Relaxed surfaces of PCo2 (Fm-3m)

Miller indices refer to the conventional cell with roughly a = 5.1 Å. A slab's termination, or an adsorbate's site, needn't be the most stable one. Unless it was free, the lattice is the bulk crystal's, which may come from another functional.

A (111) slab (10 Co and 5 P atoms), relaxed in PBEsol:
15
Lattice="3.6028 0 0 -1.8014 3.1201 0 0 0 27.2576" pbc="T T F"
Co 1.801 1.04 7.088
P 0 0 7.747
Co 0 2.08 8.481
Co 0 0 9.951
P 0 2.08 10.688
Co 1.801 1.04 11.417
Co 0 2.08 12.889
P 1.801 1.04 13.629
Co 0 0 14.369
Co 1.801 1.04 15.841
P 0 0 16.57
Co 0 2.08 17.307
Co 0 0 18.777
P 0 2.08 19.511
Co 1.801 1.04 20.17

A (110) slab (18 Co and 9 P atoms), relaxed in PBEsol:
27
Lattice="3.6028 0 0 0 5.0952 0 0 0 28.4313" pbc="T T F"
P 0 0 7.01
Co 1.801 1.277 7.057
Co 1.801 3.818 7.057
Co 0 1.271 8.811
P 1.801 2.548 8.824
Co 0 3.824 8.811
P 0 0 10.615
Co 1.801 1.273 10.61
Co 1.801 3.822 10.61
Co 0 1.274 12.413
P 1.801 2.548 12.417
Co 0 3.821 12.413
P 0 0 14.216
Co 1.801 1.273 14.216
Co 1.801 3.822 14.216
Co 0 1.274 16.019
P 1.801 2.548 16.014
Co 0 3.821 16.019
P 0 0 17.816
Co 1.801 1.273 17.821
Co 1.801 3.822 17.821
Co 0 1.271 19.62
P 1.801 2.548 19.607
Co 0 3.824 19.62
P 0 0 21.421
Co 1.801 1.277 21.375
Co 1.801 3.818 21.375

A (331) slab (20 Co and 10 P atoms), relaxed in PBEsol:
30
Lattice="3.6028 0 0 1.8014 7.8522 0 0 0 25.1247" pbc="T T F"
Co 1.801 1.17 7.109
P 1.801 7.827 7.32
Co 3.603 6.579 7.657
Co 3.603 4.161 8.219
P 1.801 2.895 8.449
Co 3.603 1.669 8.754
Co 1.801 7.027 9.361
P 3.603 5.789 9.67
Co 1.801 4.541 9.925
Co 1.801 2.076 10.506
P 3.603 0.84 10.804
Co 3.603 7.451 11.103
Co 3.603 4.958 11.689
P 1.801 3.715 11.976
Co 3.603 2.479 12.274
Co 0 0.001 12.851
P 3.603 6.616 13.148
Co 1.801 5.374 13.436
Co 1.801 2.88 14.022
P 3.603 1.64 14.32
Co 1.801 0.404 14.619
Co 3.603 5.791 15.199
P 1.801 4.543 15.455
Co 3.603 3.305 15.764
Co 3.603 0.81 16.37
P 3.603 7.437 16.675
Co 1.801 6.171 16.906
Co 1.801 3.752 17.468
P 3.603 2.505 17.805
Co 1.801 1.309 18.016

A (210) slab (20 Co and 10 P atoms), relaxed in PBEsol:
30
Lattice="5.0952 0 0 -2.5476 5.6966 0 0 0 25.4131" pbc="T T F"
P -0.001 3.471 7.633
Co -0.002 5.584 8.094
Co 1.238 1.798 8.208
Co 3.856 1.797 8.207
P 0 0.047 8.646
Co -1.306 4.017 9.323
Co 1.305 4.018 9.322
P 2.547 2.28 9.874
Co 1.277 0.553 10.397
Co 3.818 0.553 10.397
P 0 4.543 11.029
Co 1.277 2.835 11.573
Co 3.818 2.835 11.573
P 0 1.134 12.124
Co -1.279 5.127 12.707
Co 1.279 5.127 12.707
P 2.548 3.424 13.289
Co 1.27 1.722 13.84
Co 3.825 1.722 13.84
P 2.548 0.014 14.384
Co -1.271 4.004 15.017
Co 1.271 4.005 15.016
P 0 2.278 15.539
Co 1.242 0.54 16.092
Co 3.853 0.54 16.091
P 2.548 4.51 16.767
Co 1.31 2.76 17.205
Co 3.787 2.761 17.206
Co 0.002 4.669 17.319
P 2.548 1.086 17.78
